Relaxed structures from a DFT study of CH2NH adsorbed on Al/Sc-terminated Al3Sc(111)

They can include metastable forms and reference structures, such as a clean host or a free molecule. Learned potentials proposed many of the starting structures, and made any amorphous part.

A slab (Al48CH3NSc16), relaxed in rev-vdW-DF2 with the first 32 atoms held:
69
Lattice="11.5808 0 0 -5.7904 10.0292 0 0 0 22.5" pbc="T T F"
Sc 0 0 6
Al 2.895 0 6
Sc 5.79 0 6
Al 8.686 0 6
Al -1.448 2.507 6
Al 1.448 2.507 6
Al 4.343 2.507 6
Al 7.238 2.507 6
Sc -2.895 5.015 6
Al 0 5.015 6
Sc 2.895 5.015 6
Al 5.79 5.015 6
Al -4.343 7.522 6
Al -1.448 7.522 6
Al 1.448 7.522 6
Al 4.343 7.522 6
Al 1.448 0.836 8.364
Al 4.343 0.836 8.364
Al 7.238 0.836 8.364
Al 10.133 0.836 8.364
Sc 0 3.343 8.364
Al 2.895 3.343 8.364
Sc 5.79 3.343 8.364
Al 8.686 3.343 8.364
Al -1.448 5.85 8.364
Al 1.448 5.85 8.364
Al 4.343 5.85 8.364
Al 7.238 5.85 8.364
Sc -2.895 8.358 8.364
Al 0 8.358 8.364
Sc 2.895 8.358 8.364
Al 5.79 8.358 8.364
Sc 2.89 1.665 10.728
Sc 8.683 1.664 10.721
Al 1.434 4.161 10.746
Al 4.345 4.162 10.729
Sc -0.002 6.687 10.734
Sc 5.79 6.691 10.744
Al -4.344 9.215 10.728
Al -1.458 9.205 10.735
Al -0.011 1.74 10.77
Al 5.796 1.736 10.777
Al -1.457 4.18 10.764
Al 7.246 4.181 10.772
Al 2.893 6.727 10.776
Al 1.468 9.178 10.76
Al 4.314 9.179 10.762
Al -2.901 6.768 10.856
Sc -0.019 0.039 13.029
Sc 5.806 0.015 13.03
Sc 2.906 4.999 13.047
Al 0.086 4.898 13.099
Al 5.712 4.868 13.065
Sc -2.883 5.088 13.177
Al -1.338 7.562 13.245
Al -2.895 9.975 13.189
Al -1.429 2.528 13.262
Al 1.455 2.501 13.268
Al 4.344 2.487 13.272
Al 7.233 2.505 13.268
Al 1.47 7.547 13.266
Al 4.324 7.549 13.254
Al 7.123 7.644 13.279
Al 2.887 10.019 13.269
N 7.828 6.481 14.636
C -2.321 6.637 14.91
H -1.89 5.746 15.42
H 7.259 6.192 15.437
H -2.088 7.5 15.558

A slab (Al48CH3NSc16), relaxed in rev-vdW-DF2 with the first 32 atoms held:
69
Lattice="11.5808 0 0 -5.7904 10.0292 0 0 0 22.5" pbc="T T F"
Sc 0 0 6
Al 2.895 0 6
Sc 5.79 0 6
Al 8.686 0 6
Al -1.448 2.507 6
Al 1.448 2.507 6
Al 4.343 2.507 6
Al 7.238 2.507 6
Sc -2.895 5.015 6
Al 0 5.015 6
Sc 2.895 5.015 6
Al 5.79 5.015 6
Al -4.343 7.522 6
Al -1.448 7.522 6
Al 1.448 7.522 6
Al 4.343 7.522 6
Al 1.448 0.836 8.364
Al 4.343 0.836 8.364
Al 7.238 0.836 8.364
Al 10.133 0.836 8.364
Sc 0 3.343 8.364
Al 2.895 3.343 8.364
Sc 5.79 3.343 8.364
Al 8.686 3.343 8.364
Al -1.448 5.85 8.364
Al 1.448 5.85 8.364
Al 4.343 5.85 8.364
Al 7.238 5.85 8.364
Sc -2.895 8.358 8.364
Al 0 8.358 8.364
Sc 2.895 8.358 8.364
Al 5.79 8.358 8.364
Sc 2.905 1.651 10.693
Al -1.455 4.165 10.722
Sc 5.805 6.685 10.698
Al 1.453 9.209 10.729
Al 4.327 9.186 10.742
Al 0.003 1.693 10.75
Al 5.779 1.728 10.755
Sc 8.682 1.675 10.757
Al 1.416 4.149 10.805
Al 4.33 4.181 10.789
Al 7.185 4.163 10.758
Al -2.888 6.714 10.756
Sc 0.018 6.674 10.801
Al 2.893 6.736 10.815
Al -4.303 9.168 10.752
Al -1.467 9.172 10.758
Sc 5.764 0.055 13.026
Sc 8.654 5.01 13.024
Sc 5.793 10.022 13.031
Al 1.449 2.401 13.146
Al 4.45 7.575 13.124
Al -1.434 2.522 13.25
Al 4.334 2.545 13.246
Al -0.076 4.894 13.218
Al 5.769 4.996 13.234
Sc 2.791 5.074 13.199
Al -1.482 7.552 13.224
Al -2.905 10.002 13.246
Al 2.882 10.002 13.234
Al 7.194 2.539 13.263
Al -4.312 7.538 13.251
Al 1.415 7.696 13.278
N 1.992 6.498 14.668
C 1.105 5.368 14.931
H 1.583 4.564 15.524
H 0.184 5.655 15.477
H 2.487 6.877 15.481
